Relaxed surfaces of O2GaTl (I-42d)

Miller indices refer to the conventional cell with roughly a = 5.7 Å, c = 7.5 Å. A slab's termination, or an adsorbate's site, needn't be the most stable one. Unless it was free, the lattice is the bulk crystal's, which may come from another functional.

A (001) slab (6 Ga, 12 O and 6 Tl atoms), relaxed in r2SCAN+rVV10 with the first 10 atoms held:
24
Lattice="5.6811 0 0 0 5.6811 0 0 0 26.0781" pbc="T T F"
O 4.261 2.186 11.093
O 1.42 3.495 11.093
Tl 0 0 12.066
Ga 2.841 2.841 12.066
O 2.186 1.42 13.039
O 3.495 4.261 13.039
Ga 2.841 0 14.012
Tl 0 2.841 14.012
O 4.261 0.655 14.985
O 1.42 5.026 14.985
O 3.853 0.726 7.716
Tl 3.048 2.888 7.709
Ga 5.236 0.025 8.519
O 5.309 3.93 8.766
O 0.694 1.129 9.399
Ga 0.055 2.749 10.118
Tl 2.752 5.675 10.14
Tl 2.752 2.847 15.938
Ga 0.055 0.092 15.96
O 0.694 1.711 16.679
O 5.309 4.592 17.312
Ga 5.236 2.815 17.559
O 3.853 2.114 18.362
Tl 3.048 5.634 18.369

A (101) slab (12 Ga, 24 O and 12 Tl atoms), relaxed in r2SCAN+rVV10 with the first 18 atoms held:
48
Lattice="5.5938 0 0 0.176 9.7883 0 0 0 28.1676" pbc="T T F"
O 0.641 0.383 11.789
O 3.525 5.277 11.789
Tl 3.149 1.441 12.363
Tl 0.44 6.335 12.363
Ga 3.237 4.687 13.51
Ga 0.528 9.581 13.51
O 1.506 4.058 13.555
O 4.391 8.952 13.555
O 4.303 3.298 14.084
O 1.594 8.192 14.084
O 0.729 1.219 14.613
O 3.613 6.113 14.613
Ga 0.44 3.038 14.657
Ga 3.325 7.932 14.657
Tl 3.237 1.389 15.805
Tl 0.528 6.283 15.805
O 0.817 3.576 16.378
O 3.701 8.47 16.378
O 3.662 1.446 7.245
Tl 4.121 8.963 7.198
Tl 5.463 3.003 7.374
Ga 3.002 1.663 8.924
O 1.174 1.484 9.168
O 4.19 6.303 9.176
Ga 0.336 6.622 9.295
O 0.931 8.302 9.294
O 3.699 3.259 9.563
O 1.417 5.241 9.591
O 3.969 0.292 9.821
Ga 0.214 0.142 10.011
Ga 3.202 4.963 9.998
Tl 0.318 3.193 11.069
Tl 3.093 8.116 11.064
Tl 3.29 4.696 17.036
Tl 0.67 9.558 17.126
Ga 0.515 3.061 18.129
O 4.301 2.702 18.165
Ga 3.569 8.042 18.179
O 4.602 6.57 18.624
O 1.505 1.619 18.707
O 1.839 7.605 18.663
Ga 0.737 6.238 18.88
O 4.183 9.584 18.957
O 1.155 4.52 19.136
Ga 3.287 1.488 19.197
Tl 3.549 4.238 20.824
Tl 0.066 0.44 20.909
O 3.787 1.96 20.878

A (112) slab (8 Ga, 16 O and 8 Tl atoms), relaxed in r2SCAN+rVV10 with the first 14 atoms held:
32
Lattice="5.5938 0 0 0 8.0343 0 0 0 25.5821" pbc="T T F"
O 1.418 6.567 10.749
O 4.215 7.493 10.749
Ga 0.352 0 11.071
Tl 3.149 2.009 11.071
Tl 0.352 4.017 11.071
Ga 3.149 6.026 11.071
O 0.729 0.541 12.791
O 3.525 5.484 12.791
O 4.303 2.55 13.544
O 1.506 3.476 13.544
Tl 3.237 0 13.867
Ga 0.44 2.009 13.867
Ga 3.237 4.017 13.867
Tl 0.44 6.026 13.867
Tl 0.361 5.672 6.737
O 3.804 5.493 7.468
O 1.367 3.647 7.923
O 4.109 2.458 8.209
Ga 3.155 4.064 8.344
Tl 2.984 7.705 8.283
Ga 0.246 2.423 8.574
O 0.837 1.276 9.805
O 3.266 4.429 10.161
O 0.728 1.344 15.539
O 3.801 4.634 15.531
O 1.611 6.544 16.228
Ga 3.355 6.173 16.277
Ga 0.622 8 16.792
O 4.446 7.389 17.002
Tl 1.15 3.087 17.156
O 1.29 0.874 18.207
Tl 3.355 0.437 19.099
